Relaxed structures from a DFT study of Ti(OiPr)4 adsorbed on TiN(111), with a full layer of NH in the places of the next N

They can include metastable forms and reference structures, such as a clean host or a free molecule. Learned potentials proposed many of the starting structures, and made any amorphous part.

A slab (C12H47N76O23Ti77), relaxed in r2SCAN+rVV10 with the first 76 atoms held:
235
Lattice="13.0203 0 0 -6.5102 11.2759 0 0 0 34" pbc="T T F"
O 1.713 0.198 5
O 6.853 0.791 5
O 11.992 1.385 5
O 4.112 1.978 5
O 9.251 2.572 5
O 1.371 3.165 5
O 6.51 3.759 5
O -1.371 4.352 5
O 3.769 4.946 5
O 8.909 5.539 5
O 1.028 6.133 5
O 6.168 6.726 5
O -1.713 7.319 5
O 3.426 7.913 5
O -4.454 8.506 5
O 0.685 9.1 5
O 5.825 9.693 5
O -2.056 10.287 5
O 3.084 10.88 5
Ti 3.426 0.396 5.95
Ti 8.566 0.989 5.95
Ti 0.685 1.583 5.95
Ti 5.825 2.176 5.95
Ti 10.964 2.769 5.95
Ti 3.084 3.363 5.95
Ti 8.223 3.957 5.95
Ti 0.343 4.55 5.95
Ti 5.482 5.143 5.95
Ti -2.398 5.737 5.95
Ti 2.741 6.33 5.95
Ti 7.881 6.924 5.95
Ti 0 7.517 5.95
Ti 5.14 8.111 5.95
Ti -2.741 8.704 5.95
Ti 2.398 9.298 5.95
Ti -5.482 9.891 5.95
Ti -0.343 10.485 5.95
Ti 4.797 11.078 5.95
N 0 0 7.17
N 5.14 0.594 7.17
N 10.279 1.187 7.17
N 2.398 1.78 7.17
N 7.538 2.374 7.17
N -0.343 2.967 7.17
N 4.797 3.561 7.17
N 9.937 4.154 7.17
N 2.056 4.748 7.17
N 7.195 5.341 7.17
N -0.685 5.935 7.17
N 4.454 6.528 7.17
N -3.426 7.122 7.17
N 1.713 7.715 7.17
N 6.853 8.309 7.17
N -1.028 8.902 7.17
N 4.112 9.495 7.17
N -3.769 10.089 7.17
N 1.371 10.682 7.17
Ti 1.713 0.198 8.389
Ti 6.853 0.791 8.389
Ti 11.992 1.385 8.389
Ti 4.112 1.978 8.389
Ti 9.251 2.572 8.389
Ti 1.371 3.165 8.389
Ti 6.51 3.759 8.389
Ti -1.371 4.352 8.389
Ti 3.769 4.946 8.389
Ti 8.909 5.539 8.389
Ti 1.028 6.133 8.389
Ti 6.168 6.726 8.389
Ti -1.713 7.319 8.389
Ti 3.426 7.913 8.389
Ti -4.454 8.506 8.389
Ti 0.685 9.1 8.389
Ti 5.825 9.693 8.389
Ti -2.056 10.287 8.389
Ti 3.084 10.88 8.389
N 3.427 0.395 9.609
N 8.567 0.99 9.609
N 0.686 1.582 9.61
N 5.826 2.176 9.609
N 10.966 2.769 9.609
N 3.084 3.363 9.61
N 8.223 3.957 9.61
N 0.344 4.55 9.609
N 5.483 5.144 9.61
N -2.398 5.737 9.609
N 2.742 6.331 9.609
N 7.881 6.924 9.61
N 0.002 7.518 9.609
N 5.141 8.11 9.61
N -2.74 8.705 9.609
N 2.399 9.298 9.609
N -5.481 9.891 9.61
N -0.342 10.486 9.609
N 4.799 11.079 9.609
Ti 0.002 0.002 10.834
Ti 5.141 0.595 10.834
Ti 10.28 1.186 10.835
Ti 2.401 1.777 10.831
Ti 7.54 2.374 10.83
Ti -0.34 2.966 10.831
Ti 4.799 3.559 10.827
Ti 9.937 4.153 10.829
Ti 2.058 4.75 10.834
Ti 7.198 5.342 10.835
Ti -0.68 5.936 10.827
Ti 4.457 6.528 10.831
Ti -3.427 7.123 10.831
Ti 1.716 7.714 10.836
Ti 6.854 8.308 10.834
Ti -1.025 8.905 10.826
Ti 4.115 9.496 10.827
Ti -3.766 10.088 10.832
Ti 1.371 10.683 10.829
N 4.113 1.977 12.049
N 1.369 3.164 12.049
N 6.511 3.756 12.049
N -1.369 4.352 12.045
N 3.771 4.947 12.048
N -1.711 7.321 12.042
N 3.429 7.912 12.05
N 0.683 9.102 12.049
N 5.825 9.694 12.049
N 3.085 10.879 12.047
N 1.714 0.2 12.053
N 6.853 0.79 12.05
N 11.995 1.386 12.054
N 9.251 2.572 12.05
N 8.907 5.539 12.052
N 1.029 6.133 12.055
N 6.171 6.726 12.054
N -4.454 8.504 12.053
N -2.054 10.286 12.051
Ti 3.427 0.397 13.285
Ti 8.563 0.989 13.278
Ti 0.684 1.587 13.297
Ti 5.825 2.176 13.282
Ti 10.965 2.766 13.283
Ti 3.088 3.359 13.268
Ti 8.231 3.953 13.287
Ti 0.342 4.559 13.284
Ti 5.479 5.143 13.277
Ti -2.403 5.732 13.269
Ti 2.739 6.333 13.294
Ti 7.887 6.925 13.304
Ti 0 7.516 13.283
Ti 5.139 8.111 13.28
Ti -2.739 8.704 13.28
Ti 2.404 9.305 13.271
Ti -5.476 9.892 13.277
Ti -0.342 10.48 13.288
Ti 4.802 11.077 13.281
N 10.278 1.184 14.345
N 2.059 4.744 14.347
N -0.694 5.933 14.347
N -3.417 7.122 14.346
N 5.141 0.593 14.355
N 2.401 1.784 14.358
N 7.538 2.373 14.358
N -0.343 2.973 14.357
N 4.797 3.562 14.354
N 9.939 4.154 14.353
N 7.193 5.336 14.351
N 4.453 6.527 14.358
N 1.715 7.721 14.351
N 6.852 8.312 14.357
N -1.028 8.897 14.359
N 4.113 9.496 14.356
N -3.768 10.09 14.353
N 1.374 10.681 14.356
N -6.509 11.273 14.357
H 5.142 0.584 15.37
H 10.265 1.144 15.357
H 2.409 1.781 15.373
H 7.528 2.361 15.373
H -0.373 3.071 15.366
H 4.798 3.55 15.369
H 9.997 4.154 15.368
H 2.115 4.65 15.354
H 7.162 5.258 15.36
H -0.768 5.987 15.359
H 4.465 6.526 15.373
H -3.297 7.092 15.356
H 1.739 7.807 15.36
H 6.825 8.375 15.369
H -1.039 8.86 15.374
H 4.109 9.496 15.371
H -3.75 10.07 15.367
H 1.372 10.678 15.371
H -6.492 11.246 15.371
H 1.059 6.096 16.328
H 7.914 6.871 16.387
H 11.943 1.656 16.673
H 9.562 2.282 17.032
H 0.677 3.868 17.314
H 7.852 4.624 17.447
C 0.867 6.018 17.405
O -3.399 6.604 17.439
C 8.212 6.753 17.437
O 10.743 3.829 17.602
O -0.519 6.251 17.59
C 11.485 1.551 17.657
H 2.308 4.433 17.716
H 11.155 0.514 17.769
C 10.307 2.499 17.813
H 1.318 8.089 17.798
H -4.656 8.874 17.777
C 1.241 4.62 17.87
H 6.452 5.597 17.934
H 2.719 7.006 17.901
C 7.54 5.512 18.003
Ti -2.094 5.544 18.121
C 1.653 7.101 18.122
H 6.763 8.197 18.126
C 7.838 8.014 18.195
H -0.784 1.76 18.424
H 1.022 4.501 18.936
H 7.811 5.379 19.054
C 9.654 2.37 19.179
H 1.515 7.027 19.204
H 9.29 1.352 19.33
H 8.813 3.058 19.275
H 8.105 7.919 19.251
O -2.215 5.597 19.917
H 10.377 2.604 19.963
H -0.849 7.911 20.053
H -2.59 8.21 20.155
C -1.727 7.821 20.697
C -1.944 6.363 21.072
H 0.143 5.853 21.164
H -1.571 8.431 21.589
H -2.828 6.285 21.721
C -0.746 5.772 21.795
H -0.916 4.719 22.02
H -0.557 6.304 22.729

A slab (C12H47N76O23Ti77), relaxed in r2SCAN+rVV10 with the first 76 atoms held:
235
Lattice="13.0203 0 0 -6.5102 11.2759 0 0 0 34" pbc="T T F"
O 1.713 0.198 5
O 6.853 0.791 5
O 11.992 1.385 5
O 4.112 1.978 5
O 9.251 2.572 5
O 1.371 3.165 5
O 6.51 3.759 5
O -1.371 4.352 5
O 3.769 4.946 5
O 8.909 5.539 5
O 1.028 6.133 5
O 6.168 6.726 5
O -1.713 7.319 5
O 3.426 7.913 5
O -4.454 8.506 5
O 0.685 9.1 5
O 5.825 9.693 5
O -2.056 10.287 5
O 3.084 10.88 5
Ti 3.426 0.396 5.95
Ti 8.566 0.989 5.95
Ti 0.685 1.583 5.95
Ti 5.825 2.176 5.95
Ti 10.964 2.769 5.95
Ti 3.084 3.363 5.95
Ti 8.223 3.957 5.95
Ti 0.343 4.55 5.95
Ti 5.482 5.143 5.95
Ti -2.398 5.737 5.95
Ti 2.741 6.33 5.95
Ti 7.881 6.924 5.95
Ti 0 7.517 5.95
Ti 5.14 8.111 5.95
Ti -2.741 8.704 5.95
Ti 2.398 9.298 5.95
Ti -5.482 9.891 5.95
Ti -0.343 10.485 5.95
Ti 4.797 11.078 5.95
N 0 0 7.17
N 5.14 0.594 7.17
N 10.279 1.187 7.17
N 2.398 1.78 7.17
N 7.538 2.374 7.17
N -0.343 2.967 7.17
N 4.797 3.561 7.17
N 9.937 4.154 7.17
N 2.056 4.748 7.17
N 7.195 5.341 7.17
N -0.685 5.935 7.17
N 4.454 6.528 7.17
N -3.426 7.122 7.17
N 1.713 7.715 7.17
N 6.853 8.309 7.17
N -1.028 8.902 7.17
N 4.112 9.495 7.17
N -3.769 10.089 7.17
N 1.371 10.682 7.17
Ti 1.713 0.198 8.389
Ti 6.853 0.791 8.389
Ti 11.992 1.385 8.389
Ti 4.112 1.978 8.389
Ti 9.251 2.572 8.389
Ti 1.371 3.165 8.389
Ti 6.51 3.759 8.389
Ti -1.371 4.352 8.389
Ti 3.769 4.946 8.389
Ti 8.909 5.539 8.389
Ti 1.028 6.133 8.389
Ti 6.168 6.726 8.389
Ti -1.713 7.319 8.389
Ti 3.426 7.913 8.389
Ti -4.454 8.506 8.389
Ti 0.685 9.1 8.389
Ti 5.825 9.693 8.389
Ti -2.056 10.287 8.389
Ti 3.084 10.88 8.389
N 3.428 0.397 9.61
N 8.567 0.99 9.61
N 0.686 1.583 9.609
N 5.825 2.176 9.611
N 10.965 2.769 9.609
N 3.086 3.363 9.611
N 8.224 3.957 9.611
N 0.344 4.55 9.609
N 5.483 5.144 9.61
N -2.398 5.736 9.61
N 2.742 6.331 9.609
N 7.882 6.924 9.609
N 0.001 7.517 9.608
N 5.14 8.112 9.609
N -2.74 8.704 9.61
N 2.4 9.298 9.609
N -5.481 9.892 9.609
N -0.344 10.485 9.609
N 4.796 11.079 9.609
Ti -0.001 0.001 10.83
Ti 5.141 0.596 10.84
Ti 10.284 1.188 10.837
Ti 2.404 1.782 10.832
Ti 7.538 2.375 10.831
Ti -0.343 2.97 10.832
Ti 4.798 3.562 10.837
Ti 9.938 4.153 10.832
Ti 2.06 4.75 10.829
Ti 7.2 5.343 10.831
Ti -0.682 5.935 10.829
Ti 4.457 6.531 10.83
Ti -3.424 7.122 10.832
Ti 1.714 7.717 10.832
Ti 6.854 8.306 10.832
Ti -1.025 8.899 10.829
Ti 4.113 9.497 10.831
Ti -3.765 10.088 10.828
Ti 1.371 10.682 10.826
N 1.718 0.198 12.044
N 6.853 0.794 12.05
N 1.374 3.168 12.045
N -1.371 4.351 12.05
N 1.03 6.134 12.049
N -1.711 7.321 12.05
N -4.451 8.505 12.049
N 0.687 9.1 12.048
N 5.823 9.695 12.048
N 3.085 10.879 12.049
N 11.989 1.385 12.055
N 4.11 1.978 12.063
N 9.252 2.575 12.052
N 6.513 3.757 12.051
N 3.767 4.947 12.05
N 8.908 5.539 12.051
N 6.171 6.729 12.05
N 3.428 7.914 12.05
N -2.059 10.286 12.051
Ti 3.422 0.397 13.303
Ti 8.558 0.988 13.269
Ti 0.676 1.582 13.262
Ti 5.822 2.175 13.298
Ti 10.967 2.769 13.298
Ti 3.082 3.36 13.296
Ti 8.224 3.956 13.287
Ti 0.346 4.554 13.273
Ti 5.487 5.154 13.266
Ti -2.394 5.735 13.273
Ti 2.745 6.33 13.285
Ti 7.882 6.928 13.292
Ti 0.002 7.517 13.283
Ti 5.143 8.115 13.283
Ti -2.739 8.71 13.291
Ti 2.401 9.299 13.281
Ti -5.478 9.892 13.267
Ti -0.338 10.48 13.268
Ti 4.804 11.079 13.299
N -0.336 2.971 14.349
N 4.802 3.571 14.348
N -3.423 7.12 14.349
N -6.505 11.273 14.344
N 5.144 0.587 14.354
N 10.272 1.185 14.354
N 2.387 1.779 14.357
N 7.539 2.373 14.359
N 9.938 4.156 14.36
N 2.055 4.747 14.359
N 7.196 5.342 14.357
N -0.684 5.934 14.352
N 4.456 6.527 14.354
N 1.715 7.716 14.354
N 6.855 8.313 14.351
N -1.024 8.903 14.354
N 4.112 9.495 14.36
N -3.771 10.091 14.359
N 1.371 10.682 14.352
H 5.155 0.482 15.363
H 10.169 1.153 15.362
H 2.235 1.753 15.36
H 7.545 2.359 15.374
H -0.248 3.015 15.358
H 4.854 3.682 15.353
H 9.947 4.164 15.375
H 2.052 4.758 15.373
H 7.19 5.343 15.372
H -0.68 5.932 15.367
H 4.474 6.545 15.368
H -3.379 7.058 15.359
H 1.717 7.715 15.369
H 6.866 8.401 15.362
H -0.987 8.924 15.368
H 4.103 9.486 15.374
H -3.829 10.032 15.373
H 1.366 10.675 15.367
H -6.388 11.274 15.353
H 4.117 2.064 16.247
H 11.86 1.502 16.362
H 8.091 7.218 16.683
H -2.561 8.309 16.769
C 4.098 2.122 17.341
H 5.179 10.482 17.267
O 0.53 1.061 17.377
C 12.152 1.305 17.4
H 2.273 3.272 17.372
H 3.745 4.257 17.363
H 6.068 1.264 17.549
H 6.049 3.033 17.459
O -4.647 9.701 17.608
H 10.34 0.206 17.837
O 3.47 0.937 17.809
C 3.293 3.342 17.757
C 8.033 7.339 17.767
C 11.423 0.064 17.888
C 5.526 2.16 17.858
H -0.609 3.397 17.862
C -2.672 8.36 17.855
H 6.988 7.497 18.04
Ti 1.883 0.163 18.161
C -1.155 2.532 18.246
H 10.798 2.765 18.231
H 8.38 6.417 18.241
C -4.141 8.519 18.214
H -2.096 9.216 18.213
H -2.256 7.451 18.295
H 3.252 3.418 18.848
H 5.186 11.12 18.924
H 5.538 2.216 18.95
H -0.849 2.359 19.281
H -4.236 8.628 19.306
O 1.688 0.114 19.952
H 4.315 0.076 20.3
H -2.895 9.959 21.146
C 2.367 0.437 21.153
H 2.502 1.528 21.182
C -2.778 11.045 21.17
H 4.285 0.037 22.072
C 1.5 0.013 22.326
H 0.526 0.5 22.278
H -5.163 10.208 22.302
H 1.977 0.276 23.272

A slab (C12H47N76O23Ti77), relaxed in r2SCAN+rVV10 with the first 76 atoms held:
235
Lattice="13.0203 0 0 -6.5102 11.2759 0 0 0 34" pbc="T T F"
O 1.713 0.198 5
O 6.853 0.791 5
O 11.992 1.385 5
O 4.112 1.978 5
O 9.251 2.572 5
O 1.371 3.165 5
O 6.51 3.759 5
O -1.371 4.352 5
O 3.769 4.946 5
O 8.909 5.539 5
O 1.028 6.133 5
O 6.168 6.726 5
O -1.713 7.319 5
O 3.426 7.913 5
O -4.454 8.506 5
O 0.685 9.1 5
O 5.825 9.693 5
O -2.056 10.287 5
O 3.084 10.88 5
Ti 3.426 0.396 5.95
Ti 8.566 0.989 5.95
Ti 0.685 1.583 5.95
Ti 5.825 2.176 5.95
Ti 10.964 2.769 5.95
Ti 3.084 3.363 5.95
Ti 8.223 3.957 5.95
Ti 0.343 4.55 5.95
Ti 5.482 5.143 5.95
Ti -2.398 5.737 5.95
Ti 2.741 6.33 5.95
Ti 7.881 6.924 5.95
Ti 0 7.517 5.95
Ti 5.14 8.111 5.95
Ti -2.741 8.704 5.95
Ti 2.398 9.298 5.95
Ti -5.482 9.891 5.95
Ti -0.343 10.485 5.95
Ti 4.797 11.078 5.95
N 0 0 7.17
N 5.14 0.594 7.17
N 10.279 1.187 7.17
N 2.398 1.78 7.17
N 7.538 2.374 7.17
N -0.343 2.967 7.17
N 4.797 3.561 7.17
N 9.937 4.154 7.17
N 2.056 4.748 7.17
N 7.195 5.341 7.17
N -0.685 5.935 7.17
N 4.454 6.528 7.17
N -3.426 7.122 7.17
N 1.713 7.715 7.17
N 6.853 8.309 7.17
N -1.028 8.902 7.17
N 4.112 9.495 7.17
N -3.769 10.089 7.17
N 1.371 10.682 7.17
Ti 1.713 0.198 8.389
Ti 6.853 0.791 8.389
Ti 11.992 1.385 8.389
Ti 4.112 1.978 8.389
Ti 9.251 2.572 8.389
Ti 1.371 3.165 8.389
Ti 6.51 3.759 8.389
Ti -1.371 4.352 8.389
Ti 3.769 4.946 8.389
Ti 8.909 5.539 8.389
Ti 1.028 6.133 8.389
Ti 6.168 6.726 8.389
Ti -1.713 7.319 8.389
Ti 3.426 7.913 8.389
Ti -4.454 8.506 8.389
Ti 0.685 9.1 8.389
Ti 5.825 9.693 8.389
Ti -2.056 10.287 8.389
Ti 3.084 10.88 8.389
N 3.427 0.395 9.61
N 8.568 0.99 9.609
N 0.686 1.581 9.609
N 5.826 2.177 9.609
N 10.964 2.769 9.609
N 3.086 3.363 9.609
N 8.223 3.957 9.61
N 0.343 4.55 9.607
N 5.482 5.144 9.61
N -2.4 5.738 9.609
N 2.743 6.332 9.609
N 7.882 6.924 9.61
N 0.001 7.519 9.609
N 5.14 8.111 9.611
N -2.74 8.704 9.61
N 2.4 9.299 9.61
N -5.481 9.892 9.61
N -0.342 10.485 9.609
N 4.798 11.079 9.61
Ti 0 0.001 10.839
Ti 5.142 0.593 10.83
Ti 10.283 1.188 10.835
Ti 2.401 1.78 10.829
Ti 7.54 2.373 10.83
Ti -0.343 2.963 10.825
Ti 4.799 3.562 10.834
Ti 9.938 4.155 10.83
Ti 2.062 4.749 10.825
Ti 7.197 5.341 10.831
Ti -0.686 5.939 10.826
Ti 4.458 6.528 10.837
Ti -3.425 7.124 10.837
Ti 1.717 7.717 10.83
Ti 6.855 8.31 10.83
Ti -1.026 8.903 10.833
Ti 4.113 9.497 10.832
Ti -3.766 10.09 10.833
Ti 1.373 10.685 10.83
N 6.854 0.792 12.047
N 4.111 1.978 12.05
N 1.373 3.162 12.041
N -1.375 4.352 12.041
N 1.032 6.138 12.04
N 0.687 9.099 12.05
N 1.716 0.201 12.053
N 11.994 1.385 12.057
N 9.252 2.573 12.05
N 6.513 3.761 12.051
N 3.77 4.947 12.056
N 8.911 5.537 12.053
N 6.169 6.725 12.051
N -1.713 7.32 12.056
N 3.425 7.914 12.053
N -4.453 8.508 12.052
N 5.824 9.694 12.052
N -2.057 10.288 12.052
N 3.085 10.878 12.052
Ti 0.344 4.553 13.242
Ti 3.427 0.401 13.29
Ti 8.564 0.988 13.276
Ti 0.685 1.587 13.292
Ti 5.83 2.174 13.272
Ti 10.97 2.767 13.284
Ti 3.086 3.37 13.285
Ti 8.227 3.957 13.288
Ti 5.483 5.145 13.291
Ti -2.393 5.738 13.297
Ti 2.739 6.327 13.295
Ti 7.876 6.924 13.275
Ti -0.004 7.515 13.286
Ti 5.142 8.117 13.278
Ti -2.739 8.705 13.292
Ti 2.397 9.296 13.288
Ti -5.476 9.888 13.278
Ti -0.341 10.49 13.274
Ti 4.798 11.08 13.292
N -0.335 2.98 14.347
N 4.801 3.558 14.35
N 2.045 4.748 14.338
N -0.679 5.927 14.332
N 5.142 0.596 14.355
N 10.277 1.188 14.356
N 2.399 1.787 14.361
N 7.539 2.373 14.355
N 9.942 4.153 14.361
N 7.196 5.342 14.36
N 4.456 6.531 14.357
N -3.43 7.121 14.354
N 1.71 7.712 14.362
N 6.854 8.309 14.355
N -1.024 8.906 14.355
N 4.113 9.495 14.361
N -3.769 10.09 14.361
N 1.37 10.684 14.355
N -6.507 11.275 14.352
H 1.928 4.688 15.345
H -0.575 5.85 15.341
H 5.158 0.592 15.37
H 10.211 1.18 15.368
H 2.392 1.835 15.375
H 7.54 2.364 15.37
H -0.315 3.087 15.355
H 4.854 3.495 15.359
H 9.98 4.121 15.375
H 7.208 5.343 15.374
H 4.471 6.58 15.37
H -3.486 7.105 15.366
H 1.685 7.68 15.377
H 6.857 8.303 15.37
H -0.98 8.966 15.366
H 4.108 9.485 15.375
H -3.766 10.096 15.376
H 1.369 10.684 15.37
H -6.463 11.235 15.363
H 12.03 1.556 16.456
H 3.647 4.814 16.457
H -1.635 7.291 16.464
H 1.305 1.283 17.325
H 3.928 2.51 17.315
H -3.082 5.46 17.277
O 1.966 4.256 17.439
O -0.47 5.898 17.351
C -0.815 1.615 17.539
C 3.346 4.579 17.487
C -1.477 6.887 17.474
H -6.144 11.079 17.593
C 0.46 0.857 17.869
O -0.667 2.984 17.872
H 10.806 0.028 17.961
H 10.104 1.655 18.018
C 4.125 3.366 17.964
H 5.199 3.569 17.951
C -2.774 6.259 17.955
H 2.985 6.646 17.978
H -3.572 7.005 17.995
H -0.057 8.421 17.998
Ti 0.316 4.466 18.138
C 10.988 1.063 18.261
C 3.567 5.803 18.358
H 4.622 6.086 18.36
C -0.986 7.997 18.386
H -1.728 8.796 18.455
H 0.671 0.913 18.94
H 3.833 3.104 18.985
H -2.645 5.837 18.956
H 11.138 1.091 19.343
H 3.254 5.603 19.385
H -0.795 7.606 19.388
O 0.431 4.795 19.902
H 0.064 2.279 20.797
H -1.911 3.876 20.791
H 1.681 2.879 21.203
C 0.134 4.385 21.22
H -1.678 5.555 21.311
C 0.62 2.962 21.442
C -1.357 4.526 21.474
H 0.68 5.061 21.892
H 0.471 2.659 22.48
H -1.604 4.244 22.5

A slab (C12H47N76O23Ti77), relaxed in r2SCAN+rVV10 with the first 76 atoms held:
235
Lattice="13.0203 0 0 -6.5102 11.2759 0 0 0 34" pbc="T T F"
O 1.713 0.198 5
O 6.853 0.791 5
O 11.992 1.385 5
O 4.112 1.978 5
O 9.251 2.572 5
O 1.371 3.165 5
O 6.51 3.759 5
O -1.371 4.352 5
O 3.769 4.946 5
O 8.909 5.539 5
O 1.028 6.133 5
O 6.168 6.726 5
O -1.713 7.319 5
O 3.426 7.913 5
O -4.454 8.506 5
O 0.685 9.1 5
O 5.825 9.693 5
O -2.056 10.287 5
O 3.084 10.88 5
Ti 3.426 0.396 5.95
Ti 8.566 0.989 5.95
Ti 0.685 1.583 5.95
Ti 5.825 2.176 5.95
Ti 10.964 2.769 5.95
Ti 3.084 3.363 5.95
Ti 8.223 3.957 5.95
Ti 0.343 4.55 5.95
Ti 5.482 5.143 5.95
Ti -2.398 5.737 5.95
Ti 2.741 6.33 5.95
Ti 7.881 6.924 5.95
Ti 0 7.517 5.95
Ti 5.14 8.111 5.95
Ti -2.741 8.704 5.95
Ti 2.398 9.298 5.95
Ti -5.482 9.891 5.95
Ti -0.343 10.485 5.95
Ti 4.797 11.078 5.95
N 0 0 7.17
N 5.14 0.594 7.17
N 10.279 1.187 7.17
N 2.398 1.78 7.17
N 7.538 2.374 7.17
N -0.343 2.967 7.17
N 4.797 3.561 7.17
N 9.937 4.154 7.17
N 2.056 4.748 7.17
N 7.195 5.341 7.17
N -0.685 5.935 7.17
N 4.454 6.528 7.17
N -3.426 7.122 7.17
N 1.713 7.715 7.17
N 6.853 8.309 7.17
N -1.028 8.902 7.17
N 4.112 9.495 7.17
N -3.769 10.089 7.17
N 1.371 10.682 7.17
Ti 1.713 0.198 8.389
Ti 6.853 0.791 8.389
Ti 11.992 1.385 8.389
Ti 4.112 1.978 8.389
Ti 9.251 2.572 8.389
Ti 1.371 3.165 8.389
Ti 6.51 3.759 8.389
Ti -1.371 4.352 8.389
Ti 3.769 4.946 8.389
Ti 8.909 5.539 8.389
Ti 1.028 6.133 8.389
Ti 6.168 6.726 8.389
Ti -1.713 7.319 8.389
Ti 3.426 7.913 8.389
Ti -4.454 8.506 8.389
Ti 0.685 9.1 8.389
Ti 5.825 9.693 8.389
Ti -2.056 10.287 8.389
Ti 3.084 10.88 8.389
N 3.426 0.395 9.609
N 8.566 0.99 9.609
N 0.685 1.583 9.61
N 5.826 2.176 9.609
N 10.966 2.769 9.61
N 3.084 3.364 9.609
N 8.223 3.957 9.609
N 0.344 4.55 9.61
N 5.483 5.144 9.61
N -2.397 5.737 9.611
N 2.742 6.33 9.61
N 7.882 6.924 9.61
N 0 7.518 9.61
N 5.141 8.111 9.608
N -2.74 8.705 9.611
N 2.399 9.298 9.609
N -5.481 9.892 9.61
N -0.342 10.484 9.611
N 4.798 11.079 9.609
Ti 0.003 0.001 10.828
Ti 5.14 0.593 10.83
Ti 10.28 1.187 10.832
Ti 2.399 1.782 10.831
Ti 7.541 2.375 10.835
Ti -0.34 2.967 10.834
Ti 4.8 3.561 10.83
Ti 9.937 4.153 10.827
Ti 2.055 4.75 10.834
Ti 7.196 5.34 10.831
Ti -0.682 5.936 10.833
Ti 4.459 6.529 10.829
Ti -3.423 7.124 10.831
Ti 1.716 7.715 10.832
Ti 6.855 8.311 10.833
Ti -1.027 8.903 10.837
Ti 4.114 9.496 10.83
Ti -3.766 10.086 10.835
Ti 1.372 10.682 10.827
N 1.71 0.201 12.048
N 6.853 0.788 12.048
N 4.113 1.979 12.046
N -1.37 4.351 12.048
N 3.774 4.948 12.047
N 8.909 5.537 12.045
N 6.167 6.726 12.05
N 3.429 7.913 12.048
N 0.686 9.1 12.05
N 5.825 9.695 12.048
N 3.083 10.88 12.047
N 11.994 1.386 12.05
N 9.252 2.573 12.053
N 1.369 3.165 12.054
N 6.511 3.761 12.053
N 1.028 6.133 12.054
N -1.713 7.321 12.055
N -4.45 8.507 12.054
N -2.055 10.284 12.055
Ti 3.431 0.397 13.271
Ti 8.57 0.986 13.28
Ti 0.685 1.587 13.297
Ti 5.822 2.179 13.275
Ti 10.958 2.773 13.284
Ti 3.086 3.359 13.272
Ti 8.224 3.956 13.292
Ti 0.348 4.548 13.292
Ti 5.486 5.144 13.293
Ti -2.395 5.734 13.274
Ti 2.744 6.335 13.279
Ti 7.881 6.93 13.274
Ti 0.003 7.509 13.289
Ti 5.137 8.111 13.281
Ti -2.741 8.703 13.303
Ti 2.399 9.302 13.275
Ti -5.485 9.893 13.277
Ti -0.342 10.486 13.287
Ti 4.801 11.077 13.275
N 7.535 2.369 14.346
N 2.065 4.747 14.344
N 6.851 8.309 14.349
N 0.001 -0.001 14.359
N 5.141 0.597 14.354
N 10.281 1.184 14.351
N 2.403 1.779 14.355
N -0.346 2.968 14.359
N 4.795 3.56 14.356
N 9.939 4.157 14.357
N 7.201 5.347 14.355
N -0.686 5.932 14.355
N 4.454 6.529 14.359
N -3.429 7.113 14.353
N 1.716 7.718 14.353
N -1.023 8.901 14.362
N 4.112 9.496 14.352
N -3.773 10.097 14.351
N 1.372 10.683 14.358
H 13.008 0.006 15.374
H 5.139 0.593 15.369
H 10.323 1.154 15.363
H 2.421 1.773 15.369
H 7.491 2.293 15.354
H -0.441 3.015 15.368
H 4.782 3.55 15.37
H 9.908 4.193 15.373
H 2.159 4.746 15.352
H 7.268 5.403 15.365
H -0.709 5.869 15.37
H 4.46 6.533 15.374
H -3.428 7.004 15.361
H 1.738 7.762 15.366
H 6.848 8.312 15.363
H -0.947 8.859 15.373
H 4.115 9.498 15.366
H -3.827 10.191 15.358
H 1.385 10.68 15.373
H -2.84 8.751 16.324
H 9.074 2.375 16.64
H 1.224 3.445 16.613
H 6.917 3.817 16.639
H 1.243 6.061 16.607
H 8.154 7.619 17.202
C -2.96 8.608 17.403
H -4.982 9.375 17.404
O -0.831 4.789 17.642
O 9.205 4.808 17.64
C 9.045 2.419 17.732
C 1.173 3.484 17.704
C 6.99 3.894 17.726
C 1.235 6.015 17.699
O -2.285 7.406 17.734
C -4.44 8.48 17.721
H -2.758 10.711 17.83
H -1.235 9.809 17.888
H 6.598 4.866 18.031
H 8.461 1.573 18.103
H 10.068 2.327 18.103
H 0.61 2.616 18.052
H 2.188 3.425 18.104
H 2.266 6.014 18.06
H 0.737 6.915 18.07
C -2.299 9.766 18.13
H 6.366 3.114 18.171
C 8.433 3.737 18.175
C 0.495 4.768 18.156
Ti -2.322 5.673 18.203
H -4.589 8.347 18.797
H -2.407 9.654 19.212
H 8.476 3.807 19.272
H 0.433 4.766 19.255
O -2.29 5.627 20.003
H -0.674 7.717 20.219
H -3.01 7.304 20.927
C -2.246 6.53 21.096
C -0.88 7.193 21.154
H -0.106 6.439 21.311
H -0.834 7.914 21.973
H 9.461 5.298 22.282
C -2.581 5.771 22.367
H -1.835 4.994 22.543
H -2.592 6.445 23.225

The free adsorbate (C12H28O4Ti), relaxed in r2SCAN+rVV10:
45
C12H28O4Ti
Ti -0.172 0.341 -0.633
C 0.86 0.414 3.07
C -0.166 1.249 2.322
C 0.335 2.654 2.029
O -0.511 0.599 1.117
H 0.479 -0.592 3.247
H 1.776 0.339 2.48
H 1.103 0.869 4.032
H -1.083 1.312 2.924
H 1.241 2.605 1.421
H -0.418 3.22 1.479
H 0.562 3.185 2.955
C -3.441 -0.007 -1.344
C -2.819 1.364 -1.565
C -3.25 2.365 -0.504
O -1.408 1.272 -1.585
H -3.083 -0.713 -2.093
H -3.171 -0.386 -0.353
H -4.53 0.046 -1.403
H -3.123 1.737 -2.553
H -2.78 3.332 -0.682
H -4.334 2.496 -0.511
H -2.947 2.008 0.484
C -0.604 -2.893 0.913
C -0.747 -2.712 -0.589
C 0.06 -3.732 -1.374
O -0.333 -1.417 -0.964
H -0.962 -3.877 1.219
H 0.447 -2.801 1.199
H -1.171 -2.129 1.446
H -1.808 -2.811 -0.862
H 1.118 -3.652 -1.112
H -0.045 -3.558 -2.445
H -0.277 -4.745 -1.149
C 3.075 -0.827 -1.262
C 2.816 0.667 -1.35
C 3.691 1.46 -0.393
O 1.461 0.956 -1.08
H 4.112 -1.054 -1.518
H 2.42 -1.372 -1.943
H 2.883 -1.182 -0.246
H 3.017 1.004 -2.376
H 4.748 1.312 -0.625
H 3.464 2.524 -0.461
H 3.515 1.132 0.634
